Relaxed structures from a DFT study of N on O's site in a stack of monoclinic ZrO2(010) between TiN(001) electrodes with 5.5 more O per nm²

They can include metastable forms and reference structures, such as a clean host or a free molecule. Learned potentials proposed many of the starting structures, and made any amorphous part.

A periodic cell (N61O123Ti60Zr56), relaxed in r2SCAN:
300
Lattice="10.6607 0 0 3.6445 10.1684 0 0.5174 -0.2549 30.6042" pbc="T T T"
Ti 5.844 7.705 0.012
N 11.261 2.25 0.12
N 11.965 6.401 0.146
Ti 9.88 6.654 0.065
N 6.128 9.845 0.114
N 8.942 0.417 0.203
N 4.845 1.314 0.154
N 7.222 3.034 0.164
N 3.062 3.892 0.202
N 5.418 5.623 0.197
N 7.85 7.238 0.235
N 3.688 8.138 0.2
N 10.235 8.943 0.231
N 9.578 4.694 0.254
Ti 11.334 2.15 2.147
N 0.372 0.082 2.231
Ti 8.988 0.496 2.205
N 6.893 0.919 2.203
Ti 4.806 1.347 2.187
N 2.745 1.762 2.202
N 9.272 2.588 2.204
Ti 7.216 3.018 2.223
N 5.128 3.466 2.176
Ti 3.048 3.829 2.232
N 11.665 4.288 2.176
N 7.508 5.14 2.227
N 3.377 6.022 2.19
N 9.911 6.82 2.219
N 5.77 7.718 2.199
Ti 3.695 8.191 2.219
N 12.29 8.536 2.202
N 8.158 9.386 2.168
Ti 6.066 9.883 2.186
Ti 9.591 4.667 2.261
Ti 5.432 5.581 2.264
Ti 11.982 6.415 2.254
Ti 7.845 7.249 2.276
Ti 10.238 8.978 2.268
N 8.96 0.497 4.35
N 4.819 1.337 4.317
Ti 2.748 1.755 4.335
N 11.35 2.182 4.324
Ti 9.287 2.595 4.348
N 7.212 3.03 4.331
Ti 5.13 3.448 4.332
N 3.067 3.877 4.334
Ti 11.676 4.275 4.31
Ti 7.517 5.136 4.347
N 5.449 5.584 4.343
Ti 3.38 6.004 4.31
N 11.976 6.412 4.337
Ti 5.76 7.716 4.324
N 3.696 8.129 4.347
N 10.217 8.962 4.345
Ti 8.148 9.403 4.29
N 6.079 9.821 4.32
Ti 0.362 0.09 4.385
Ti 6.898 0.918 4.353
N 9.596 4.708 4.351
Ti 9.904 6.827 4.35
N 7.833 7.269 4.356
Ti 12.291 8.553 4.368
Ti 4.81 1.305 6.439
Ti 7.239 3.025 6.433
Ti 3.063 3.883 6.449
Ti 9.601 4.672 6.447
Ti 5.442 5.607 6.434
Ti 12.002 6.383 6.424
Ti 7.803 7.299 6.437
Ti 10.178 8.986 6.434
N 0.351 0.076 6.52
Ti 8.959 0.546 6.466
N 6.893 0.918 6.487
N 2.764 1.756 6.457
Ti 11.362 2.206 6.486
N 9.293 2.6 6.5
N 5.152 3.454 6.458
N 11.676 4.297 6.508
N 7.526 5.15 6.47
N 3.384 6.003 6.495
N 9.894 6.832 6.485
N 5.754 7.706 6.487
Ti 3.712 8.092 6.455
N 12.284 8.553 6.498
N 8.14 9.389 6.46
Ti 6.089 9.817 6.466
N 4.863 1.375 8.419
N 3.137 3.842 8.445
N 5.491 5.556 8.439
N 11.951 6.48 8.416
N 6.004 9.808 8.432
N 11.408 2.165 8.477
N 7.233 3.03 8.522
N 9.579 4.687 8.462
N 7.835 7.287 8.515
N 10.181 8.954 8.472
N 8.941 0.553 8.599
Ti 5.165 3.462 8.578
Ti 9.889 6.779 8.601
N 3.672 8.098 8.582
Ti 12.258 8.489 8.613
Ti 0.335 0.143 8.691
Ti 6.901 0.946 8.673
Ti 7.475 5.154 8.766
Ti 5.744 7.751 8.794
Ti 11.753 4.288 8.927
Ti 3.357 5.997 8.917
Ti 2.874 1.664 9.003
Ti 9.333 2.701 9.02
Ti 8.219 9.297 9.018
O 3.648 0.422 10.295
O 2.075 5.199 10.314
O 5.095 3.358 10.528
O 10.7 3.578 10.482
O 10.004 6.314 10.495
O 10.763 0.546 10.631
O 6.818 0.832 10.604
O 7.546 5.015 10.593
O 4.351 6.028 10.604
O 6.017 8.108 10.564
O 12.038 8.625 10.552
O 2.476 2.539 10.69
O 8.85 8.684 10.751
O 8.605 2.509 10.959
Zr 8.821 0.311 11.466
Zr 3.484 4.356 11.518
Zr 9.257 4.621 11.583
Zr 6.446 2.532 11.832
Zr 10.565 7.776 11.787
Zr 11.542 2.101 11.944
Zr 7.773 9.844 12.018
Zr 5.187 7.165 12.126
O 4.903 1.333 12.821
O 3.443 6.128 12.876
O 10.063 1.011 13.012
O 12.039 8.83 13.045
O 2.205 0.914 13.073
O 7.472 1.097 13.144
O 2.252 3.55 13.084
O 10.335 3.489 13.11
O 7.698 3.702 13.114
O 4.976 3.758 13.11
N 11.048 6.173 13.124
O 9.507 6.15 13.153
O 4.156 8.567 13.178
O 6.719 8.579 13.191
O 9.346 8.806 13.231
O 6.483 6.145 13.316
Zr 3.599 2.311 14.147
Zr 13.284 7.469 14.13
Zr 8.913 2.283 14.179
Zr 8.002 7.354 14.294
Zr 6.237 4.54 14.611
Zr 11.501 4.565 14.587
Zr 5.334 9.634 14.57
Zr 10.71 9.689 14.623
O 3.436 0.566 15.272
O 2.455 5.712 15.301
O 8.697 0.624 15.413
O 7.856 5.687 15.437
O 2.137 3.177 15.691
O 4.783 3.204 15.656
O 7.457 3.177 15.729
O 10.129 3.226 15.671
O 3.871 8.299 15.668
O 6.568 8.274 15.728
O 9.24 8.292 15.727
O 11.878 8.299 15.695
O 0.765 0.622 15.98
O 6.06 0.639 15.99
O 5.194 5.704 15.978
O 10.551 5.684 16.046
Zr 3.51 4.621 16.716
Zr 8.887 4.582 16.815
Zr 8.011 9.695 16.784
Zr 13.353 9.685 16.788
Zr 6.171 2.314 17.227
Zr 11.524 2.31 17.21
Zr 5.302 7.376 17.222
Zr 10.644 7.385 17.229
O 4.449 1.236 17.915
O 9.81 1.231 17.933
O 3.575 6.316 17.894
O 8.939 6.308 17.951
O 2.277 3.705 18.242
O 4.942 3.71 18.312
O 7.611 3.692 18.286
O 10.285 3.696 18.329
O 4.1 8.783 18.326
O 6.758 8.778 18.26
O 9.423 8.793 18.338
O 12.093 8.777 18.252
O 1.798 1.223 18.65
O 7.117 1.22 18.662
O 6.251 6.305 18.667
O 11.59 6.315 18.688
Zr 3.506 2.325 19.378
Zr 8.846 2.302 19.393
Zr 7.984 7.397 19.395
Zr 13.321 7.394 19.391
Zr 6.217 4.587 19.832
Zr 11.549 4.593 19.828
Zr 5.37 9.678 19.83
Zr 10.694 9.673 19.832
O 3.459 0.586 20.515
O 8.781 0.583 20.526
O 2.631 5.661 20.515
O 7.944 5.665 20.526
O 2.12 3.201 20.929
O 4.785 3.198 20.863
O 10.106 3.203 20.867
O 3.934 8.281 20.87
O 6.592 8.283 20.935
O 9.26 8.278 20.875
O 11.928 8.279 20.927
O 7.45 3.203 20.962
O 0.771 0.598 21.262
O 6.126 0.58 21.288
O 5.293 5.662 21.3
O 10.614 5.663 21.295
Zr 3.565 4.585 22.002
Zr 8.889 4.586 22.014
Zr 8.03 9.67 21.997
Zr 13.374 9.676 21.993
Zr 6.181 2.316 22.442
Zr 11.501 2.329 22.432
Zr 10.654 7.392 22.431
Zr 5.334 7.383 22.453
O 4.473 1.214 23.135
O 3.604 6.302 23.144
O 8.925 6.316 23.142
O 9.791 1.22 23.178
O 2.295 3.713 23.485
O 4.97 3.694 23.549
O 7.645 3.702 23.54
O 10.299 3.714 23.531
O 4.081 8.769 23.522
O 6.755 8.762 23.477
O 9.42 8.776 23.531
O 12.084 8.787 23.462
O 1.812 1.223 23.806
O 7.144 1.257 23.881
O 6.254 6.29 23.928
O 11.617 6.306 23.877
Zr 3.511 2.298 24.586
Zr 8.882 2.324 24.646
Zr 7.962 7.363 24.614
Zr 13.296 7.367 24.594
Zr 5.304 9.719 25.021
Zr 10.667 9.706 24.979
Zr 6.267 4.557 25.108
Zr 11.592 4.616 25.083
O 3.332 0.603 25.732
O 7.915 5.709 25.828
O 8.637 0.69 25.873
O 2.611 5.679 25.873
O 4.825 3.125 26.08
O 2.184 3.166 26.135
O 10.209 3.27 26.052
O 3.837 8.297 26.05
O 9.193 8.279 26.09
O 11.881 8.377 26.087
O 6.486 8.332 26.181
O 5.874 0.531 26.341
O 11.243 0.668 26.311
O 7.519 3.23 26.305
O 10.563 5.833 26.407
O 5.192 5.601 26.466
Zr 7.889 9.646 27.22
Zr 13.31 9.672 27.248
Zr 3.609 4.414 27.286
Zr 9.077 4.665 27.279
Zr 5.117 7.333 27.531
Zr 6.211 2.107 27.563
Zr 11.563 2.249 27.642
Zr 10.582 7.642 27.6
O 4.431 1.134 28.377
O 4.201 8.922 28.467
O 10.033 3.311 28.582
O 2.065 3.783 28.634
O 12.259 8.38 28.639
O 2.087 0.801 28.666
O 7.442 0.957 28.688
O 10.211 0.977 28.698
O 5.282 3.512 28.706
O 3.899 5.988 28.67
O 9.148 8.788 28.671
O 7.773 4.831 28.773
O 10.146 6.159 28.82
O 6.58 7.617 28.792
Ti 0.762 -0.115 29.969
Ti 3.357 1.232 30.057
Ti 9.805 2.398 30.264
Ti 7.398 0.763 30.488
Ti 12.305 4.01 30.535
Ti 7.966 4.885 30.535
Ti 5.525 3.335 30.583
Ti 3.896 5.892 30.583
Ti 12.685 8.298 30.551
Ti 8.816 9.021 30.601

A periodic cell (N61O123Ti60Zr56), relaxed in r2SCAN:
300
Lattice="10.6607 0 0 3.6445 10.1684 0 0.5174 -0.2549 30.6042" pbc="T T T"
Ti 5.799 7.674 0.014
N 11.209 2.239 0.119
N 11.926 6.378 0.141
Ti 9.837 6.639 0.056
N 6.086 9.827 0.108
N 8.905 0.397 0.194
N 4.809 1.284 0.15
N 7.18 3.013 0.162
N 3.02 3.859 0.192
N 9.532 4.676 0.247
N 5.376 5.599 0.199
N 7.812 7.214 0.235
N 3.645 8.112 0.2
N 10.194 8.915 0.224
Ti 11.286 2.125 2.139
N 0.327 0.053 2.223
Ti 8.937 0.47 2.197
N 6.845 0.891 2.197
Ti 4.763 1.315 2.183
N 2.697 1.733 2.199
N 9.222 2.564 2.203
Ti 7.168 2.99 2.216
N 5.082 3.436 2.17
Ti 3.001 3.802 2.222
N 11.618 4.264 2.17
N 7.463 5.115 2.229
N 3.33 5.993 2.189
Ti 11.939 6.388 2.244
N 9.868 6.79 2.218
N 5.725 7.691 2.205
Ti 3.647 8.16 2.218
N 12.243 8.509 2.2
N 8.112 9.357 2.168
Ti 6.019 9.854 2.173
Ti 9.545 4.643 2.254
Ti 5.384 5.557 2.265
Ti 7.802 7.223 2.275
Ti 10.194 8.949 2.262
N 8.906 0.465 4.35
Ti 6.842 0.886 4.342
N 4.768 1.306 4.318
Ti 2.703 1.712 4.33
N 11.298 2.146 4.316
Ti 9.232 2.563 4.34
N 7.156 3.001 4.334
Ti 5.077 3.426 4.317
N 3.018 3.841 4.326
Ti 11.628 4.237 4.301
Ti 7.463 5.106 4.35
Ti 3.329 5.976 4.311
N 11.927 6.379 4.344
Ti 9.862 6.795 4.346
Ti 5.713 7.682 4.329
N 10.168 8.927 4.35
Ti 8.104 9.358 4.292
N 6.027 9.787 4.323
Ti 0.305 0.058 4.369
N 9.545 4.676 4.353
N 5.397 5.554 4.352
N 7.786 7.232 4.363
N 3.644 8.099 4.35
Ti 12.238 8.522 4.362
Ti 4.765 1.279 6.448
Ti 7.165 2.998 6.444
N 5.096 3.431 6.437
Ti 3.005 3.845 6.445
Ti 5.371 5.565 6.444
N 8.086 9.35 6.427
N 0.286 0.036 6.488
Ti 8.89 0.509 6.466
N 6.833 0.885 6.487
N 2.706 1.712 6.453
Ti 11.291 2.167 6.475
N 9.223 2.568 6.471
N 11.619 4.251 6.465
Ti 9.558 4.635 6.451
N 7.459 5.114 6.475
N 3.326 5.969 6.471
Ti 11.948 6.337 6.465
N 9.86 6.78 6.486
Ti 7.78 7.249 6.452
N 5.703 7.669 6.505
Ti 3.636 8.074 6.454
N 12.227 8.524 6.495
Ti 10.129 8.947 6.454
Ti 6.039 9.777 6.477
N 4.821 1.381 8.414
N 11.27 2.094 8.443
N 3.096 3.79 8.411
N 11.934 6.475 8.441
N 5.9 9.798 8.433
N 7.167 2.994 8.527
N 9.493 4.649 8.477
N 5.371 5.563 8.499
N 7.851 7.18 8.506
N 10.133 8.919 8.477
N 8.853 0.522 8.602
N 3.619 8.076 8.581
Ti 6.817 0.929 8.732
Ti 5.088 3.448 8.724
Ti 9.917 6.595 8.691
Ti 12.195 8.481 8.685
Ti 0.234 0.103 8.779
Ti 7.407 5.12 8.773
Ti 5.64 7.696 8.762
Ti 2.883 1.476 8.964
Ti 3.315 5.969 9.017
Ti 9.228 2.668 9.067
Ti 11.887 3.928 9.116
Ti 8.241 9.047 9.15
O 3.688 0.346 10.325
O 2.197 2.422 10.428
O 2.156 5.081 10.358
O 6.204 8.085 10.444
O 5.011 3.389 10.537
O 10.578 3.497 10.527
O 10.135 6.204 10.542
O 10.678 0.477 10.633
O 6.657 0.804 10.639
O 7.461 5.006 10.589
O 11.997 8.593 10.578
O 4.189 6.363 10.778
O 8.922 8.525 10.759
O 8.474 2.475 10.941
Zr 8.738 0.295 11.534
Zr 9.155 4.633 11.632
Zr 6.378 2.602 11.847
Zr 11.55 2.103 11.989
Zr 3.29 4.961 12.043
Zr 10.83 7.469 12.025
Zr 8.045 9.858 12.003
Zr 5.429 7.365 12.16
O 4.989 1.362 12.9
O 10.046 1.098 12.983
O 9.403 6.191 13.02
N 12.174 6.151 12.976
O 2.237 0.968 13.102
O 2.267 3.491 13.081
O 10.367 3.596 13.118
O 7.684 3.735 13.107
O 4.963 3.8 13.107
O 12.146 8.897 13.086
O 7.501 1.141 13.155
O 4.271 8.699 13.15
O 6.898 8.681 13.17
O 9.558 8.781 13.212
O 6.677 6.211 13.261
O 4.149 6.198 13.378
Zr 13.412 7.507 14.143
Zr 3.641 2.339 14.159
Zr 8.94 2.374 14.201
Zr 8.183 7.333 14.222
Zr 11.616 4.724 14.548
Zr 6.231 4.673 14.592
Zr 5.436 9.691 14.607
Zr 10.796 9.755 14.644
O 3.486 0.645 15.319
O 8.76 0.709 15.43
O 2.522 5.81 15.441
O 7.891 5.752 15.451
O 2.158 3.287 15.672
O 4.808 3.275 15.665
O 7.465 3.266 15.701
O 10.152 3.294 15.689
O 6.653 8.338 15.735
O 3.998 8.381 15.718
O 9.336 8.364 15.721
O 11.988 8.364 15.698
O 10.564 5.804 15.937
O 0.814 0.709 15.96
O 6.111 0.705 15.986
O 5.279 5.754 16.045
Zr 8.928 4.64 16.789
Zr 3.572 4.676 16.759
Zr 8.085 9.726 16.779
Zr 13.434 9.746 16.787
Zr 6.217 2.378 17.209
Zr 11.569 2.387 17.189
Zr 10.719 7.445 17.215
Zr 5.383 7.452 17.226
O 4.513 1.276 17.924
O 9.875 1.287 17.941
O 3.678 6.366 17.956
O 9.029 6.354 17.953
O 2.332 3.749 18.252
O 7.666 3.742 18.272
O 4.998 3.751 18.33
O 10.337 3.76 18.325
O 4.158 8.848 18.343
O 6.826 8.828 18.274
O 9.491 8.837 18.333
O 12.156 8.829 18.254
O 1.85 1.274 18.64
O 7.173 1.273 18.651
O 11.668 6.348 18.654
O 6.334 6.353 18.675
Zr 3.557 2.356 19.369
Zr 8.895 2.351 19.375
Zr 8.048 7.43 19.385
Zr 13.379 7.442 19.385
Zr 6.265 4.638 19.827
Zr 11.596 4.642 19.822
Zr 5.42 9.733 19.827
Zr 10.745 9.73 19.821
O 3.497 0.633 20.526
O 8.822 0.634 20.526
O 2.659 5.713 20.533
O 7.993 5.707 20.534
O 2.156 3.245 20.931
O 4.823 3.238 20.872
O 10.146 3.245 20.866
O 3.978 8.323 20.88
O 6.636 8.327 20.941
O 9.306 8.321 20.875
O 11.967 8.328 20.928
O 7.488 3.246 20.96
O 0.803 0.64 21.26
O 6.159 0.622 21.283
O 5.327 5.703 21.297
O 10.645 5.709 21.285
Zr 3.597 4.62 21.991
Zr 8.924 4.617 22.006
Zr 8.066 9.702 21.991
Zr 13.407 9.714 21.984
Zr 6.21 2.355 22.429
Zr 11.532 2.369 22.419
Zr 5.366 7.424 22.441
Zr 10.687 7.433 22.416
O 4.505 1.245 23.137
O 3.64 6.332 23.149
O 8.959 6.346 23.146
O 9.82 1.252 23.178
O 2.321 3.746 23.485
O 7.672 3.734 23.54
O 10.326 3.745 23.531
O 4.109 8.801 23.518
O 6.785 8.792 23.485
O 9.449 8.808 23.525
O 12.114 8.818 23.464
O 4.997 3.725 23.551
O 1.833 1.253 23.801
O 7.172 1.286 23.875
O 6.28 6.32 23.929
O 11.641 6.333 23.873
Zr 3.532 2.327 24.569
Zr 8.903 2.347 24.633
Zr 7.988 7.382 24.599
Zr 13.318 7.387 24.577
Zr 5.323 9.746 25.01
Zr 10.692 9.734 24.969
Zr 6.283 4.582 25.098
Zr 11.608 4.642 25.075
O 3.343 0.635 25.723
O 7.926 5.739 25.838
O 8.652 0.715 25.877
O 2.624 5.698 25.872
O 3.848 8.316 26.041
O 4.834 3.143 26.078
O 2.188 3.182 26.134
O 10.218 3.297 26.052
O 9.215 8.31 26.078
O 11.89 8.397 26.09
O 6.497 8.363 26.2
O 5.89 0.566 26.332
O 11.248 0.681 26.307
O 7.527 3.254 26.302
O 10.573 5.855 26.406
O 5.197 5.608 26.466
Zr 7.911 9.685 27.186
Zr 13.314 9.676 27.231
Zr 3.604 4.421 27.277
Zr 9.077 4.683 27.273
Zr 5.119 7.34 27.511
Zr 6.216 2.144 27.557
Zr 11.551 2.262 27.627
Zr 10.579 7.647 27.587
O 4.424 1.148 28.373
O 4.198 8.921 28.468
O 10.012 3.303 28.574
O 2.04 3.791 28.629
O 12.249 8.38 28.638
O 2.071 0.813 28.667
O 7.416 0.956 28.689
O 10.198 0.974 28.695
O 5.258 3.519 28.707
O 3.877 5.996 28.662
O 9.115 8.778 28.666
O 7.754 4.802 28.768
O 10.112 6.161 28.81
O 6.55 7.554 28.812
Ti 0.743 -0.122 29.961
Ti 3.341 1.224 30.045
Ti 9.768 2.375 30.242
Ti 7.355 0.741 30.481
Ti 12.265 3.991 30.522
Ti 7.93 4.863 30.527
Ti 12.651 8.284 30.541
Ti 5.489 3.319 30.587
Ti 3.855 5.876 30.559
Ti 8.773 8.99 30.578

A periodic cell (N61O123Ti60Zr56), relaxed in r2SCAN:
300
Lattice="10.6607 0 0 3.6445 10.1684 0 0.5174 -0.2549 30.6042" pbc="T T T"
Ti 5.832 7.702 0.007
N 11.241 2.263 0.12
N 11.957 6.401 0.141
Ti 9.871 6.659 0.056
N 6.122 9.848 0.109
N 8.933 0.418 0.197
N 4.839 1.312 0.153
N 7.212 3.038 0.162
N 3.051 3.893 0.197
N 5.408 5.625 0.195
N 7.843 7.241 0.232
N 3.678 8.136 0.197
N 10.225 8.944 0.227
N 9.566 4.697 0.251
Ti 11.322 2.154 2.134
N 0.362 0.083 2.223
Ti 8.974 0.498 2.196
N 6.88 0.921 2.198
Ti 4.796 1.347 2.181
N 2.733 1.764 2.202
N 9.26 2.59 2.202
Ti 7.203 3.02 2.219
N 5.117 3.466 2.175
Ti 3.037 3.834 2.223
N 11.653 4.291 2.175
N 7.497 5.143 2.227
N 3.366 6.021 2.189
Ti 11.972 6.414 2.248
N 9.9 6.821 2.216
N 5.76 7.721 2.198
Ti 3.683 8.189 2.213
N 12.277 8.538 2.198
N 8.146 9.387 2.169
Ti 6.054 9.885 2.173
Ti 9.582 4.67 2.253
Ti 5.419 5.583 2.261
Ti 7.834 7.253 2.272
Ti 10.226 8.98 2.262
N 8.947 0.497 4.348
Ti 6.881 0.918 4.343
N 4.805 1.339 4.319
Ti 2.736 1.75 4.333
N 11.336 2.181 4.321
Ti 9.273 2.594 4.34
N 7.197 3.032 4.329
Ti 5.115 3.453 4.329
N 3.054 3.877 4.329
Ti 11.663 4.274 4.307
N 9.584 4.71 4.35
Ti 7.505 5.139 4.345
N 5.437 5.588 4.341
Ti 3.367 6.011 4.31
N 11.964 6.414 4.335
Ti 9.896 6.829 4.34
Ti 5.749 7.721 4.319
N 3.682 8.133 4.348
N 10.205 8.961 4.347
Ti 8.136 9.399 4.291
N 6.065 9.823 4.322
Ti 0.348 0.091 4.369
N 7.822 7.269 4.357
Ti 12.277 8.555 4.355
N 2.745 1.758 6.441
Ti 7.223 3.021 6.43
Ti 9.595 4.676 6.45
Ti 5.424 5.616 6.432
Ti 11.981 6.393 6.433
Ti 7.809 7.302 6.447
Ti 10.173 8.981 6.444
N 8.125 9.39 6.44
N 0.331 0.079 6.5
Ti 8.939 0.535 6.467
N 6.876 0.917 6.484
Ti 4.796 1.304 6.454
Ti 11.337 2.2 6.495
N 9.276 2.599 6.472
N 5.137 3.462 6.451
Ti 3.045 3.883 6.453
N 11.659 4.295 6.489
N 7.514 5.151 6.461
N 3.368 6.009 6.481
N 9.889 6.827 6.481
N 5.742 7.711 6.486
Ti 3.685 8.11 6.458
N 12.269 8.556 6.491
Ti 6.073 9.817 6.494
N 4.852 1.42 8.418
N 3.118 3.853 8.429
N 5.465 5.567 8.431
N 11.955 6.469 8.424
N 5.944 9.833 8.44
N 11.375 2.163 8.474
N 7.215 3.024 8.517
N 9.568 4.676 8.465
N 7.845 7.261 8.509
N 10.178 8.942 8.475
N 8.912 0.553 8.592
Ti 5.153 3.475 8.603
N 3.658 8.114 8.572
Ti 6.88 0.962 8.716
Ti 7.462 5.162 8.746
Ti 9.932 6.723 8.694
Ti 12.236 8.506 8.707
Ti 0.302 0.146 8.769
Ti 5.697 7.734 8.814
Ti 3.331 5.995 8.93
Ti 2.884 1.627 9.041
Ti 11.757 4.226 8.992
Ti 9.302 2.693 9.088
Ti 8.258 9.185 9.104
O 3.692 0.396 10.292
O 2.095 5.156 10.336
O 5.076 3.413 10.537
O 10.65 3.561 10.486
O 10.127 6.26 10.501
O 6.094 8.127 10.521
O 10.73 0.538 10.628
O 6.771 0.823 10.602
O 2.433 2.513 10.641
O 7.472 5.048 10.551
O 4.302 6.154 10.58
O 12.04 8.595 10.571
O 8.872 8.618 10.738
O 8.544 2.515 10.943
Zr 8.774 0.283 11.538
Zr 3.544 4.451 11.594
Zr 9.146 4.656 11.607
Zr 6.41 2.526 11.891
Zr 11.55 2.159 11.991
Zr 10.661 7.564 12.036
Zr 7.847 9.814 12.021
Zr 5.25 7.229 12.152
O 4.902 1.314 12.829
O 9.043 6.299 12.816
O 10.057 1.096 12.995
O 3.737 6.037 12.961
O 2.183 0.944 13.099
O 2.284 3.553 13.062
O 10.339 3.611 13.108
O 5.01 3.701 13.13
O 7.682 3.724 13.106
O 4.155 8.585 13.146
O 12.067 8.939 13.053
O 7.471 1.142 13.157
O 6.739 8.599 13.172
O 9.402 8.835 13.245
N 11.664 6.313 13.268
O 6.401 6.179 13.413
Zr 13.279 7.376 14.075
Zr 3.593 2.302 14.177
Zr 8.933 2.347 14.209
Zr 8.048 7.315 14.239
Zr 6.235 4.561 14.642
Zr 11.589 4.695 14.557
Zr 5.345 9.616 14.587
Zr 10.748 9.705 14.646
O 3.452 0.563 15.276
O 8.729 0.66 15.409
O 2.558 5.725 15.39
O 7.917 5.664 15.413
O 2.176 3.185 15.691
O 4.804 3.202 15.674
O 7.474 3.18 15.735
O 10.147 3.242 15.687
O 3.93 8.314 15.698
O 6.583 8.29 15.745
O 9.273 8.292 15.729
O 11.925 8.329 15.711
O 0.782 0.646 15.967
O 6.077 0.646 16.002
O 5.265 5.682 16.065
O 10.588 5.712 16.053
Zr 3.553 4.609 16.761
Zr 8.921 4.591 16.814
Zr 8.032 9.68 16.772
Zr 13.387 9.686 16.766
Zr 6.192 2.314 17.23
Zr 11.542 2.33 17.187
Zr 5.322 7.401 17.222
Zr 10.672 7.406 17.223
O 4.467 1.233 17.919
O 9.833 1.24 17.932
O 3.615 6.318 17.939
O 8.966 6.318 17.955
O 2.299 3.709 18.261
O 4.97 3.701 18.338
O 7.638 3.698 18.291
O 10.312 3.707 18.337
O 4.114 8.801 18.344
O 6.779 8.788 18.274
O 9.443 8.803 18.345
O 12.116 8.789 18.262
O 1.815 1.231 18.652
O 7.14 1.226 18.671
O 6.279 6.32 18.693
O 11.613 6.325 18.697
Zr 3.527 2.316 19.375
Zr 8.875 2.303 19.379
Zr 8.006 7.398 19.388
Zr 13.342 7.403 19.386
Zr 6.243 4.597 19.829
Zr 11.572 4.602 19.824
Zr 5.388 9.688 19.823
Zr 10.716 9.678 19.826
O 3.473 0.592 20.527
O 8.799 0.591 20.534
O 2.643 5.671 20.533
O 7.969 5.671 20.537
O 2.138 3.206 20.939
O 4.802 3.2 20.878
O 10.125 3.206 20.873
O 3.953 8.285 20.884
O 6.61 8.291 20.946
O 9.28 8.281 20.884
O 11.945 8.288 20.938
O 7.469 3.209 20.971
O 0.784 0.603 21.267
O 6.14 0.583 21.292
O 5.311 5.664 21.311
O 10.63 5.666 21.303
Zr 3.58 4.589 21.993
Zr 8.905 4.587 22.006
Zr 8.045 9.672 21.99
Zr 13.388 9.681 21.985
Zr 6.193 2.321 22.43
Zr 11.515 2.335 22.421
Zr 5.347 7.391 22.442
Zr 10.668 7.396 22.42
O 4.49 1.213 23.144
O 8.941 6.315 23.15
O 9.807 1.221 23.186
O 3.622 6.303 23.154
O 2.308 3.72 23.492
O 7.659 3.708 23.548
O 10.314 3.715 23.537
O 4.095 8.772 23.526
O 6.768 8.767 23.487
O 9.433 8.778 23.535
O 12.098 8.792 23.47
O 4.985 3.695 23.558
O 1.826 1.228 23.806
O 7.161 1.261 23.88
O 6.268 6.296 23.932
O 11.631 6.311 23.881
Zr 3.525 2.302 24.573
Zr 8.895 2.325 24.633
Zr 7.977 7.362 24.599
Zr 13.311 7.37 24.58
Zr 5.316 9.723 25.008
Zr 10.683 9.71 24.965
Zr 6.277 4.561 25.095
Zr 11.602 4.617 25.069
O 3.336 0.613 25.737
O 7.922 5.718 25.835
O 8.641 0.699 25.884
O 2.619 5.682 25.878
O 3.845 8.299 26.05
O 4.829 3.13 26.084
O 2.187 3.169 26.137
O 10.214 3.277 26.055
O 9.204 8.284 26.089
O 11.891 8.382 26.091
O 6.493 8.34 26.189
O 5.881 0.538 26.335
O 11.246 0.669 26.308
O 7.525 3.239 26.311
O 10.571 5.835 26.409
O 5.2 5.6 26.469
Zr 7.901 9.654 27.196
Zr 13.316 9.672 27.231
Zr 3.605 4.423 27.267
Zr 9.075 4.671 27.265
Zr 6.216 2.117 27.547
Zr 5.125 7.336 27.515
Zr 11.555 2.256 27.623
Zr 10.588 7.639 27.583
O 4.43 1.133 28.377
O 4.205 8.924 28.467
O 10.029 3.313 28.581
O 2.055 3.792 28.631
O 12.259 8.383 28.64
O 2.08 0.817 28.669
O 7.434 0.964 28.692
O 10.208 0.979 28.694
O 5.286 3.509 28.711
O 3.895 5.993 28.666
O 9.145 8.786 28.67
O 7.772 4.834 28.771
O 10.142 6.165 28.82
O 6.573 7.604 28.799
Ti 0.758 -0.111 29.951
Ti 3.364 1.236 30.041
Ti 9.795 2.399 30.249
Ti 7.386 0.765 30.485
Ti 12.295 4.013 30.511
Ti 7.961 4.888 30.526
Ti 12.677 8.302 30.538
Ti 5.522 3.341 30.573
Ti 3.886 5.895 30.563
Ti 8.808 9.013 30.574
